Relaxed structures: Pnma Cs2S(100) on I-4 Cu2ZnSnS4(001)

2 cells of Cs2S(100) on 4 of Cu2ZnSnS4(001), with [010] along [010]; the film is strained by +3.6% and +0.8% in the plane and −2.5% along its normal. The learned potential PET-MAD placed the film on the substrate, for up to three pairs of terminations. DFT then relaxed up to 6 Å on each side of the interface, with the rest of the substrate held and the rest of the film rigid, and the same atoms of each slab alone.

The interface (40 Cs, 40 Cu, 100 S, 20 Sn and 20 Zn atoms), relaxed in r2SCAN+rVV10:
220
Lattice="0 10.7916 0 -10.7916 0 0 0 0 61.44" pbc="T T F"
Sn -2.011 4.812 6.864
Sn -7.406 10.207 6.864
Cu -0.123 2.827 7.783
Cu -5.519 8.223 7.783
S -1.452 1.192 7.983
S -9.342 4.235 7.982
S -6.848 6.588 7.983
S -3.946 9.631 7.982
S -6.6 1.425 8.065
S -4.053 4.078 8.083
S -1.204 6.821 8.065
S -9.449 9.474 8.083
Zn -2.779 2.567 9.238
Zn -8.119 2.724 9.154
Zn -8.175 7.963 9.238
Zn -2.723 8.12 9.154
Cu -10.753 0.103 9.254
Cu -0.026 5.345 9.316
Cu -5.357 5.498 9.254
Cu -5.422 10.74 9.316
S -6.769 4.155 10.599
S -1.373 9.551 10.599
S -4.024 1.192 10.688
S -9.345 1.289 10.654
S -1.45 4.073 10.669
S -9.42 6.588 10.688
S -3.949 6.685 10.654
S -6.846 9.469 10.669
Sn -10.785 2.693 11.996
Sn -5.405 2.707 11.979
Cu -8.054 5.356 12.031
Cu -2.689 5.389 12.038
Sn -5.389 8.089 11.996
Sn -0.009 8.102 11.979
Cu -8.085 10.785 12.038
Cu -2.658 10.752 12.031
S -6.823 1.305 13.43
S -1.428 1.305 13.43
S -9.364 4.091 13.43
S -3.968 4.091 13.43
S -6.823 6.701 13.43
S -1.428 6.701 13.43
S -9.364 9.486 13.43
S -3.968 9.486 13.43
Zn -5.396 0 14.729
Zn 0 0 14.729
Cu -8.094 2.698 14.729
Cu -2.698 2.698 14.729
Zn -5.396 5.396 14.729
Zn 0 5.396 14.729
Cu -8.094 8.094 14.729
Cu -2.698 8.094 14.729
S -9.486 1.428 16.029
S -4.091 1.428 16.029
S -6.701 3.968 16.029
S -1.305 3.968 16.029
S -9.486 6.823 16.029
S -4.091 6.823 16.029
S -6.701 9.364 16.029
S -1.305 9.364 16.029
Sn -8.094 0 17.422
Sn -2.698 0 17.422
Cu -5.396 2.698 17.422
Cu 0 2.698 17.422
Sn -8.094 5.396 17.422
Sn -2.698 5.396 17.422
Cu -5.396 8.094 17.422
Cu 0 8.094 17.422
S -6.666 1.393 18.814
S -1.27 1.393 18.814
S -9.521 4.003 18.814
S -4.125 4.003 18.814
S -6.666 6.789 18.814
S -1.27 6.789 18.814
S -9.521 9.399 18.814
S -4.125 9.399 18.814
Cu -5.396 0 20.114
Cu 0 0 20.114
Zn -8.094 2.698 20.114
Zn -2.698 2.698 20.114
Cu -5.396 5.396 20.114
Cu 0 5.396 20.114
Zn -8.094 8.094 20.114
Zn -2.698 8.094 20.114
S -9.399 1.27 21.414
S -4.003 1.27 21.414
S -6.789 4.125 21.414
S -1.393 4.125 21.414
S -9.399 6.666 21.414
S -4.003 6.666 21.414
S -6.789 9.521 21.414
S -1.393 9.521 21.414
Cu -8.094 0 22.806
Cu -2.698 0 22.806
Sn -5.396 2.698 22.806
Sn 0 2.698 22.806
Cu -8.094 5.396 22.806
Cu -2.698 5.396 22.806
Sn -5.396 8.094 22.806
Sn 0 8.094 22.806
S -6.823 1.305 24.198
S -1.428 1.305 24.198
S -9.364 4.091 24.198
S -3.968 4.091 24.198
S -6.823 6.701 24.198
S -1.428 6.701 24.198
S -9.364 9.486 24.198
S -3.968 9.486 24.198
Zn -5.396 0 25.498
Zn 0 0 25.498
Cu -8.094 2.698 25.498
Cu -2.698 2.698 25.498
Zn -5.396 5.396 25.498
Zn 0 5.396 25.498
Cu -8.094 8.094 25.498
Cu -2.698 8.094 25.498
S -9.486 1.428 26.798
S -4.091 1.428 26.798
S -6.701 3.968 26.798
S -1.305 3.968 26.798
S -9.486 6.823 26.798
S -4.091 6.823 26.798
S -6.701 9.364 26.798
S -1.305 9.364 26.798
Cu -10.725 2.779 28.132
Cu -5.469 8.021 28.143
Cu -5.354 2.736 28.204
Sn -8.069 5.429 28.176
Cu -0.005 8.088 28.224
Sn -8.109 10.765 28.215
Sn -2.704 10.79 28.176
Sn -2.723 5.373 28.25
S -1.205 1.431 29.431
S -4.176 9.351 29.446
S -6.53 1.289 29.566
S -9.474 4.027 29.553
S -6.631 6.737 29.608
S -4.12 3.939 29.715
S -1.285 6.811 29.653
S -9.574 9.407 29.669
Zn -7.94 2.628 30.737
Cu -0.117 0.023 30.898
Zn -2.549 2.574 30.916
Zn -8.058 8.047 30.869
Zn -2.856 8.175 30.934
Cu -5.221 10.751 30.943
Cu -0.049 5.284 30.97
Cu -5.421 5.37 31.093
S -9.636 1.716 32.104
Cu -2.59 5.553 32.057
S -1.883 10.033 32.137
S -3.466 0.742 32.171
Cu -8.252 0.135 32.257
S -6.832 3.965 32.281
S -9.495 6.812 32.313
S -4.199 6.916 32.288
S -6.782 9.399 32.298
S -1.272 3.926 32.383
Sn -9.208 4.279 33.012
Sn -7.664 7.623 34.14
Cs -4.199 4.03 34.61
Cs -0.956 1.337 34.687
Cs -1.048 7.164 34.699
Cs -4.292 9.216 34.759
Cs -7.092 1.264 35.261
S -9.45 4.256 35.385
S -8.857 8.972 35.825
S -3.802 1.157 36.67
S -3.728 6.495 36.904
Cs -6.994 6.151 37.344
Cs -0.973 0.893 38.447
Cs -0.831 6.294 38.429
Cs -4.442 3.606 38.819
Cs -4.574 9.251 38.753
Cs -8.726 9.109 39.564
Cs -8.764 3.55 39.779
S -1.434 3.639 40.556
S -1.434 9.034 40.556
S -6.829 0.942 40.72
S -6.829 6.338 40.72
Cs -3.434 0.94 41.445
Cs -3.434 6.336 41.445
Cs -9.89 0.933 42.512
Cs -9.89 6.329 42.512
Cs -6.133 3.631 42.898
Cs -6.133 9.027 42.898
Cs -1.797 3.618 43.965
Cs -1.797 9.014 43.965
S -9.194 3.623 44.688
S -9.194 9.019 44.688
S -3.798 0.923 44.855
S -3.798 6.319 44.855
Cs -7.194 0.922 45.574
Cs -7.194 6.318 45.574
Cs -0.738 0.934 46.639
Cs -0.738 6.33 46.639
Cs -4.496 3.629 47.031
Cs -4.496 9.025 47.031
Cs -8.831 3.64 48.097
Cs -8.831 9.036 48.097
S -1.434 3.639 48.817
S -1.434 9.034 48.817
S -6.829 0.942 48.981
S -6.829 6.338 48.981
Cs -3.447 0.938 49.608
Cs -3.447 6.334 49.608
Cs -9.797 0.942 50.862
Cs -9.797 6.338 50.862
Cs -6.088 3.638 51.337
Cs -6.088 9.034 51.337
Cs -1.955 3.637 52.214
Cs -1.955 9.033 52.214
S -3.774 0.939 52.996
S -3.774 6.334 52.996
S -9.221 3.634 53.287
S -9.221 9.03 53.287
Cs -6.874 0.936 54.293
Cs -6.874 6.332 54.293
Cs -0.416 0.943 54.636
Cs -0.416 6.339 54.636

The strained slab of Pnma Cs2S(100) alone (40 Cs and 20 S atoms), relaxed in r2SCAN+rVV10:
60
Lattice="0 10.7916 0 -10.7916 0 0 0 0 33.6" pbc="T T F"
Cs -5.705 3.475 7.001
Cs -5.705 8.871 7.001
Cs -1.373 3.473 7.392
Cs -1.373 8.868 7.392
S -3.717 0.776 8.284
S -3.717 6.172 8.284
S -9.009 3.476 8.568
S -9.009 8.871 8.568
Cs -7.213 0.777 9.366
Cs -7.213 6.173 9.366
Cs -0.553 0.777 10.261
Cs -0.553 6.173 10.261
Cs -4.275 3.476 10.738
Cs -4.275 8.872 10.738
Cs -8.696 3.475 11.947
Cs -8.696 8.871 11.947
S -1.293 3.476 12.586
S -1.293 8.872 12.586
S -6.687 0.78 12.75
S -6.687 6.176 12.75
Cs -3.292 0.778 13.475
Cs -3.292 6.174 13.475
Cs -9.748 0.771 14.543
Cs -9.748 6.167 14.543
Cs -5.992 3.469 14.929
Cs -5.992 8.864 14.929
Cs -1.656 3.456 15.995
Cs -1.656 8.852 15.995
S -9.053 3.461 16.719
S -9.053 8.857 16.719
S -3.656 0.761 16.885
S -3.656 6.157 16.885
Cs -7.053 0.76 17.604
Cs -7.053 6.155 17.604
Cs -0.597 0.772 18.67
Cs -0.597 6.167 18.67
Cs -4.355 3.467 19.062
Cs -4.355 8.863 19.062
Cs -8.689 3.478 20.128
Cs -8.689 8.874 20.128
S -1.293 3.476 20.848
S -1.293 8.872 20.848
S -6.687 0.78 21.012
S -6.687 6.176 21.012
Cs -3.305 0.776 21.639
Cs -3.305 6.172 21.639
Cs -9.656 0.78 22.893
Cs -9.656 6.176 22.893
Cs -5.947 3.476 23.367
Cs -5.947 8.872 23.367
Cs -1.813 3.474 24.244
Cs -1.813 8.87 24.244
S -3.632 0.776 25.027
S -3.632 6.172 25.027
S -9.079 3.472 25.318
S -9.079 8.868 25.318
Cs -6.733 0.774 26.323
Cs -6.733 6.17 26.323
Cs -0.274 0.781 26.667
Cs -0.274 6.177 26.667

The interface (40 Cs, 40 Cu, 100 S, 20 Sn and 20 Zn atoms), relaxed in r2SCAN+rVV10:
220
Lattice="0 10.7916 0 -10.7916 0 0 0 0 61.44" pbc="T T F"
Sn -2.011 4.812 6.752
Sn -7.406 10.207 6.752
Cu -0.123 2.827 7.671
Cu -5.519 8.223 7.671
S -1.452 1.192 7.871
S -9.342 4.235 7.87
S -6.848 6.588 7.871
S -3.946 9.631 7.87
S -6.6 1.425 7.953
S -4.053 4.078 7.972
S -1.204 6.821 7.953
S -9.449 9.474 7.972
Zn -8.119 2.724 9.042
Zn -2.723 8.12 9.042
Cu -10.753 0.103 9.143
Zn -2.779 2.567 9.127
Cu -5.357 5.498 9.143
Zn -8.175 7.963 9.127
Cu -0.026 5.345 9.204
Cu -5.422 10.74 9.204
S -9.345 1.289 10.542
S -6.769 4.155 10.488
S -3.949 6.685 10.542
S -1.373 9.551 10.488
S -4.024 1.192 10.577
S -1.45 4.073 10.558
S -9.42 6.588 10.577
S -6.846 9.469 10.558
Sn -10.785 2.693 11.884
Sn -5.405 2.707 11.868
Cu -8.054 5.356 11.92
Cu -2.689 5.389 11.926
Sn -5.389 8.089 11.884
Sn -0.009 8.102 11.868
Cu -8.085 10.785 11.926
Cu -2.658 10.752 11.92
S -6.823 1.305 13.318
S -1.428 1.305 13.318
S -9.364 4.091 13.318
S -3.968 4.091 13.318
S -6.823 6.701 13.318
S -1.428 6.701 13.318
S -9.364 9.486 13.318
S -3.968 9.486 13.318
Zn -5.396 0 14.618
Zn 0 0 14.618
Cu -8.094 2.698 14.618
Cu -2.698 2.698 14.618
Zn -5.396 5.396 14.618
Zn 0 5.396 14.618
Cu -8.094 8.094 14.618
Cu -2.698 8.094 14.618
S -9.486 1.428 15.918
S -4.091 1.428 15.918
S -6.701 3.968 15.918
S -1.305 3.968 15.918
S -9.486 6.823 15.918
S -4.091 6.823 15.918
S -6.701 9.364 15.918
S -1.305 9.364 15.918
Sn -8.094 0 17.31
Sn -2.698 0 17.31
Cu -5.396 2.698 17.31
Cu 0 2.698 17.31
Sn -8.094 5.396 17.31
Sn -2.698 5.396 17.31
Cu -5.396 8.094 17.31
Cu 0 8.094 17.31
S -6.666 1.393 18.703
S -1.27 1.393 18.703
S -9.521 4.003 18.703
S -4.125 4.003 18.703
S -6.666 6.789 18.703
S -1.27 6.789 18.703
S -9.521 9.399 18.703
S -4.125 9.399 18.703
Cu -5.396 0 20.002
Cu 0 0 20.002
Zn -8.094 2.698 20.002
Zn -2.698 2.698 20.002
Cu -5.396 5.396 20.002
Cu 0 5.396 20.002
Zn -8.094 8.094 20.002
Zn -2.698 8.094 20.002
S -9.399 1.27 21.302
S -4.003 1.27 21.302
S -6.789 4.125 21.302
S -1.393 4.125 21.302
S -9.399 6.666 21.302
S -4.003 6.666 21.302
S -6.789 9.521 21.302
S -1.393 9.521 21.302
Cu -8.094 0 22.695
Cu -2.698 0 22.695
Sn -5.396 2.698 22.695
Sn 0 2.698 22.695
Cu -8.094 5.396 22.695
Cu -2.698 5.396 22.695
Sn -5.396 8.094 22.695
Sn 0 8.094 22.695
S -6.823 1.305 24.087
S -1.428 1.305 24.087
S -9.364 4.091 24.087
S -3.968 4.091 24.087
S -6.823 6.701 24.087
S -1.428 6.701 24.087
S -9.364 9.486 24.087
S -3.968 9.486 24.087
Zn -5.396 0 25.387
Zn 0 0 25.387
Cu -8.094 2.698 25.387
Cu -2.698 2.698 25.387
Zn -5.396 5.396 25.387
Zn 0 5.396 25.387
Cu -8.094 8.094 25.387
Cu -2.698 8.094 25.387
S -9.486 1.428 26.687
S -4.091 1.428 26.687
S -6.701 3.968 26.687
S -1.305 3.968 26.687
S -9.486 6.823 26.687
S -4.091 6.823 26.687
S -6.701 9.364 26.687
S -1.305 9.364 26.687
Cu -0.08 2.611 28.027
Cu -5.322 8.177 28.003
Sn -8.098 0.002 28.116
Sn -2.69 0.021 28.083
Cu -5.392 2.699 28.138
Sn -8.098 5.394 28.057
Sn -2.723 5.356 28.112
Cu -0.018 8.08 28.078
S -9.601 3.972 29.311
S -6.571 6.808 29.288
S -4.111 9.414 29.447
S -1.29 1.395 29.503
S -1.161 6.671 29.476
S -6.696 1.423 29.567
S -4.15 4.008 29.591
S -9.515 9.347 29.551
Zn -2.636 7.965 30.633
Zn -8.215 2.864 30.755
Cu -5.447 5.475 30.81
Zn -7.903 7.932 30.765
Zn -2.658 2.7 30.921
Cu -10.705 5.273 30.873
Cu -0.155 10.754 30.909
Cu -5.395 10.713 30.951
Cu -8.501 10.517 31.515
S -7.274 4.668 31.974
S -8.865 6.138 31.965
S -4.181 7.023 32.084
S -1.466 9.329 32.127
S -9.555 1.528 32.153
S -4.167 1.45 32.194
S -6.78 9.363 32.189
S -1.24 3.983 32.296
Cu -2.725 5.499 32.343
Sn -3.774 9.854 32.895
Sn -0.89 1.581 33.674
Cs -6.765 1.63 34.235
Cs -9.747 9.123 34.377
Cs -6.443 6.88 34.485
Cs -9.273 4.467 34.865
S -4.271 9.703 35.222
Cs -2.84 6.485 35.716
S -10.612 1.611 35.941
S -5.753 4.195 36.304
Cs -3.291 1.927 36.615
S -10.467 6.938 36.67
Cs -7.767 1.843 38.034
Cs -7.559 6.88 38.173
Cs -0.678 9.662 38.301
Cs -0.712 4.404 38.537
Cs -4.817 9.681 39.182
Cs -4.92 4.363 39.527
S -8.345 4.337 40.143
S -8.345 9.733 40.143
S -2.948 1.641 40.307
S -2.948 7.037 40.307
Cs -10.345 1.639 41.032
Cs -10.345 7.035 41.032
Cs -6.009 1.632 42.1
Cs -6.009 7.028 42.1
Cs -2.252 4.33 42.486
Cs -2.252 9.725 42.486
Cs -8.708 4.317 43.553
Cs -8.708 9.713 43.553
S -5.314 4.322 44.276
S -5.314 9.718 44.276
S -10.709 1.622 44.442
S -10.709 7.018 44.442
Cs -3.313 1.621 45.161
Cs -3.313 7.016 45.161
Cs -7.649 1.633 46.227
Cs -7.649 7.028 46.227
Cs -0.616 4.328 46.619
Cs -0.616 9.723 46.619
Cs -4.95 4.339 47.685
Cs -4.95 9.735 47.685
S -8.345 4.337 48.405
S -8.345 9.733 48.405
S -2.948 1.641 48.569
S -2.948 7.037 48.569
Cs -10.368 1.637 49.369
Cs -10.368 7.033 49.369
Cs -6.028 1.64 50.214
Cs -6.028 7.036 50.214
Cs -2.179 4.338 50.699
Cs -2.179 9.734 50.699
Cs -8.504 4.334 51.959
Cs -8.504 9.73 51.959
S -5.151 4.344 52.248
S -5.151 9.74 52.248
S -0.124 1.643 52.797
S -0.124 7.038 52.797
Cs -3.806 1.645 53.582
Cs -3.806 7.041 53.582
Cs -0.593 4.347 54.65
Cs -0.593 9.743 54.65

The strained slab of Pnma Cs2S(100) alone (40 Cs and 20 S atoms), relaxed in r2SCAN+rVV10:
60
Lattice="0 10.7916 0 -10.7916 0 0 0 0 33.6" pbc="T T F"
Cs -6.439 1.438 6.732
Cs -6.665 7.417 6.838
Cs -1.108 9.762 6.815
Cs -9.315 4.343 7.064
S -4.581 9.777 8.029
S -5.873 4.399 8.233
S -10.506 7.109 8.422
S -10.573 1.627 8.456
Cs -3.159 6.793 9.029
Cs -3.159 1.935 9.094
Cs -7.764 1.676 10.331
Cs -7.748 6.98 10.395
Cs -0.466 4.368 10.625
Cs -0.544 9.74 10.633
Cs -4.896 9.742 11.556
Cs -5.012 4.345 11.677
S -8.375 4.343 12.455
S -8.375 9.739 12.455
S -2.978 1.647 12.619
S -2.978 7.042 12.619
Cs -10.374 1.645 13.344
Cs -10.374 7.041 13.344
Cs -6.039 1.638 14.411
Cs -6.039 7.034 14.411
Cs -2.282 4.335 14.798
Cs -2.282 9.731 14.798
Cs -8.738 4.323 15.864
Cs -8.738 9.719 15.864
S -5.343 4.328 16.587
S -5.343 9.723 16.587
S -10.738 1.628 16.754
S -10.738 7.024 16.754
Cs -3.343 1.627 17.473
Cs -3.343 7.022 17.473
Cs -7.679 1.638 18.538
Cs -7.679 7.034 18.538
Cs -0.645 4.334 18.93
Cs -0.645 9.729 18.93
Cs -4.98 4.345 19.996
Cs -4.98 9.741 19.996
S -8.375 4.343 20.716
S -8.375 9.739 20.716
S -2.978 1.647 20.88
S -2.978 7.042 20.88
Cs -10.398 1.643 21.681
Cs -10.398 7.039 21.681
Cs -6.057 1.646 22.525
Cs -6.057 7.042 22.525
Cs -2.208 4.344 23.011
Cs -2.208 9.739 23.011
Cs -8.534 4.34 24.271
Cs -8.534 9.736 24.271
S -5.181 4.35 24.559
S -5.181 9.746 24.559
S -0.153 1.648 25.108
S -0.153 7.044 25.108
Cs -3.835 1.651 25.893
Cs -3.835 7.047 25.893
Cs -0.622 4.353 26.961
Cs -0.622 9.749 26.961

The interface (40 Cs, 40 Cu, 100 S, 20 Sn and 20 Zn atoms), relaxed in r2SCAN+rVV10:
220
Lattice="0 10.7916 0 -10.7916 0 0 0 0 61.44" pbc="T T F"
Cu -8.123 2.717 6.954
Cu -2.728 8.113 6.954
Zn -5.363 5.356 7.126
Zn -10.758 10.752 7.126
S -4.12 1.39 7.509
S -1.291 3.991 7.514
S -9.515 6.786 7.509
S -6.687 9.386 7.514
S -9.485 1.464 7.909
S -6.708 3.915 7.905
S -4.09 6.86 7.909
S -1.312 9.31 7.905
Sn -2.937 0.2 9.091
Cu -5.159 2.522 9.123
Cu -0.228 2.874 9.126
Sn -2.445 5.202 9.101
Sn -8.333 5.595 9.091
Cu -10.554 7.917 9.123
Cu -5.623 8.27 9.126
Sn -7.841 10.598 9.101
S -6.633 1.398 10.501
S -1.304 1.371 10.497
S -9.545 4.002 10.495
S -4.093 4.032 10.493
S -6.7 6.767 10.497
S -1.238 6.794 10.501
S -9.489 9.428 10.493
S -4.149 9.398 10.495
Cu -0.005 0.002 11.787
Zn -8.094 2.699 11.775
Zn -2.701 2.701 11.803
Cu -5.401 5.397 11.787
Cu 0.001 5.392 11.818
Zn -8.097 8.097 11.803
Zn -2.698 8.095 11.775
Cu -5.395 10.788 11.818
S -9.399 1.27 13.094
S -4.003 1.27 13.094
S -6.789 4.125 13.094
S -1.393 4.125 13.094
S -9.399 6.666 13.094
S -4.003 6.666 13.094
S -6.789 9.521 13.094
S -1.393 9.521 13.094
Cu -8.094 0 14.486
Cu -2.698 0 14.486
Sn -5.396 2.698 14.486
Sn 0 2.698 14.486
Cu -8.094 5.396 14.486
Cu -2.698 5.396 14.486
Sn -5.396 8.094 14.486
Sn 0 8.094 14.486
S -6.823 1.305 15.879
S -1.428 1.305 15.879
S -9.364 4.091 15.879
S -3.968 4.091 15.879
S -6.823 6.701 15.879
S -1.428 6.701 15.879
S -9.364 9.486 15.879
S -3.968 9.486 15.879
Zn -5.396 0 17.178
Zn 0 0 17.178
Cu -8.094 2.698 17.178
Cu -2.698 2.698 17.178
Zn -5.396 5.396 17.178
Zn 0 5.396 17.178
Cu -8.094 8.094 17.178
Cu -2.698 8.094 17.178
S -9.486 1.428 18.478
S -4.091 1.428 18.478
S -6.701 3.968 18.478
S -1.305 3.968 18.478
S -9.486 6.823 18.478
S -4.091 6.823 18.478
S -6.701 9.364 18.478
S -1.305 9.364 18.478
Sn -8.094 0 19.871
Sn -2.698 0 19.871
Cu -5.396 2.698 19.871
Cu 0 2.698 19.871
Sn -8.094 5.396 19.871
Sn -2.698 5.396 19.871
Cu -5.396 8.094 19.871
Cu 0 8.094 19.871
S -6.666 1.393 21.263
S -1.27 1.393 21.263
S -9.521 4.003 21.263
S -4.125 4.003 21.263
S -6.666 6.789 21.263
S -1.27 6.789 21.263
S -9.521 9.399 21.263
S -4.125 9.399 21.263
Cu -5.396 0 22.563
Cu 0 0 22.563
Zn -8.094 2.698 22.563
Zn -2.698 2.698 22.563
Cu -5.396 5.396 22.563
Cu 0 5.396 22.563
Zn -8.094 8.094 22.563
Zn -2.698 8.094 22.563
S -9.399 1.27 23.863
S -4.003 1.27 23.863
S -6.789 4.125 23.863
S -1.393 4.125 23.863
S -9.399 6.666 23.863
S -4.003 6.666 23.863
S -6.789 9.521 23.863
S -1.393 9.521 23.863
Cu -8.094 0 25.255
Cu -2.698 0 25.255
Sn -5.396 2.698 25.255
Sn 0 2.698 25.255
Cu -8.094 5.396 25.255
Cu -2.698 5.396 25.255
Sn -5.396 8.094 25.255
Sn 0 8.094 25.255
S -6.823 1.305 26.648
S -1.428 1.305 26.648
S -9.364 4.091 26.648
S -3.968 4.091 26.648
S -6.823 6.701 26.648
S -1.428 6.701 26.648
S -9.364 9.486 26.648
S -3.968 9.486 26.648
Zn -5.381 0.01 27.937
Zn -0.004 0.002 27.948
Cu -2.689 2.704 27.937
Zn -5.409 5.391 27.932
Cu -8.114 8.072 27.941
Cu -8.106 2.69 27.965
Zn -0.005 5.384 27.954
Cu -2.67 8.118 27.961
S -4.058 1.421 29.24
S -6.664 3.941 29.247
S -4.148 6.876 29.205
S -6.708 9.367 29.198
S -9.563 1.481 29.267
S -1.323 3.968 29.263
S -9.471 6.789 29.256
S -1.268 9.359 29.281
Sn -8.009 5.406 30.646
Sn -2.834 5.376 30.57
Sn -8.145 10.781 30.558
Sn -2.633 0.051 30.667
Cu -5.371 2.631 30.672
Cu -0.037 7.965 30.688
Cu -5.39 8.215 30.681
Cu -0.015 2.819 30.789
S -6.833 1.442 31.996
S -6.627 6.813 32.032
S -1.519 6.795 32.031
S -9.46 9.331 31.982
Cu -5.459 10.625 32.031
S -9.248 3.922 32.126
S -4.153 4.015 32.059
S -3.856 9.261 32.085
S -1.316 1.456 32.165
Cu -0.091 5.251 32.208
Zn -2.323 3.264 33.289
Zn -8.031 8.093 33.337
Cs -9.351 1.296 34.191
Cs -1.091 9.181 34.239
Cs -4.374 6.645 34.582
Cs -4.672 1.228 35.066
S -2.079 3.812 35.393
S -8.015 8.059 35.514
Cs -9.504 4.865 35.808
S -7.544 2.225 36.692
S -2.569 9.918 36.958
Cs -9.832 10.292 37.365
Cs -5.219 4.219 38.012
Cs -5.634 10.007 38.228
Cs -1.719 1.978 38.518
Cs -1.73 7.291 38.737
Cs -8.227 7.129 39.444
Cs -8.232 1.963 39.874
S -4.844 1.868 40.405
S -4.844 7.264 40.405
S -10.241 4.567 40.569
S -10.241 9.963 40.569
Cs -2.845 4.565 41.294
Cs -2.845 9.961 41.294
Cs -7.18 4.559 42.362
Cs -7.18 9.954 42.362
Cs -0.145 1.86 42.748
Cs -0.145 7.256 42.748
Cs -4.481 1.847 43.814
Cs -4.481 7.243 43.814
S -7.876 1.852 44.538
S -7.876 7.248 44.538
S -2.481 4.548 44.704
S -2.481 9.944 44.704
Cs -9.876 4.547 45.423
Cs -9.876 9.943 45.423
Cs -5.54 4.559 46.488
Cs -5.54 9.955 46.488
Cs -1.782 1.858 46.881
Cs -1.782 7.254 46.881
Cs -8.239 1.87 47.946
Cs -8.239 7.265 47.946
S -4.844 1.868 48.666
S -4.844 7.264 48.666
S -10.241 4.567 48.831
S -10.241 9.963 48.831
Cs -2.832 4.563 49.458
Cs -2.832 9.959 49.458
Cs -7.273 4.567 50.712
Cs -7.273 9.963 50.712
Cs -0.19 1.867 51.186
Cs -0.19 7.263 51.186
Cs -4.324 1.866 52.063
Cs -4.324 7.262 52.063
S -2.505 4.564 52.846
S -2.505 9.959 52.846
S -7.849 1.863 53.137
S -7.849 7.259 53.137
Cs -10.196 4.561 54.142
Cs -10.196 9.957 54.142
Cs -5.863 4.568 54.486
Cs -5.863 9.964 54.486
